Relaxed crystal structures

Fe3Ni4Zn (P4/mmm), relaxed in r2SCAN:
{"group": "P4/mmm", "cell": {"a": 3.627, "c": 6.892}, "sites": [["Fe", "1a", 0, 0, 0], ["Fe", "1b", 0, 0, 0.5], ["Fe", "1c", 0.5, 0.5, 0], ["Ni", "4i", 0, 0.5, 0.2523], ["Zn", "1d", 0.5, 0.5, 0.5]]}

Fe3Co4Sn (P4/mmm), relaxed in r2SCAN:
{"group": "P4/mmm", "cell": {"a": 4.102, "c": 5.886}, "sites": [["Fe", "1a", 0, 0, 0], ["Fe", "1b", 0, 0, 0.5], ["Fe", "1c", 0.5, 0.5, 0], ["Co", "4i", 0, 0.5, 0.233], ["Sn", "1d", 0.5, 0.5, 0.5]]}

TiFe3Co4 (P4/mmm), relaxed in r2SCAN:
{"group": "P4/mmm", "cell": {"a": 4.061, "c": 5.757}, "sites": [["Fe", "1a", 0, 0, 0], ["Fe", "1b", 0, 0, 0.5], ["Fe", "1c", 0.5, 0.5, 0], ["Co", "4i", 0, 0.5, 0.2431], ["Ti", "1d", 0.5, 0.5, 0.5]]}

Fe3Co4Sb (P4/mmm), relaxed in r2SCAN:
{"group": "P4/mmm", "cell": {"a": 4.124, "c": 5.882}, "sites": [["Fe", "1a", 0, 0, 0], ["Fe", "1b", 0, 0, 0.5], ["Fe", "1c", 0.5, 0.5, 0], ["Co", "4i", 0, 0.5, 0.2349], ["Sb", "1d", 0.5, 0.5, 0.5]]}

Fe7Co10SnGe2 (I4/mmm), relaxed in r2SCAN:
{"group": "I4/mmm", "cell": {"a": 4.061, "c": 28.876}, "sites": [["Sn", "2a", 0, 0, 0], ["Fe", "2b", 0, 0, 0.5], ["Fe", "4e", 0, 0, 0.1033], ["Fe", "4e", 0, 0, 0.3974], ["Fe", "4e", 0, 0, 0.2991], ["Ge", "4e", 0, 0, 0.2012], ["Co", "8g", 0, 0.5, 0.0553], ["Co", "8g", 0, 0.5, 0.1515], ["Co", "4d", 0, 0.5, 0.25]]}
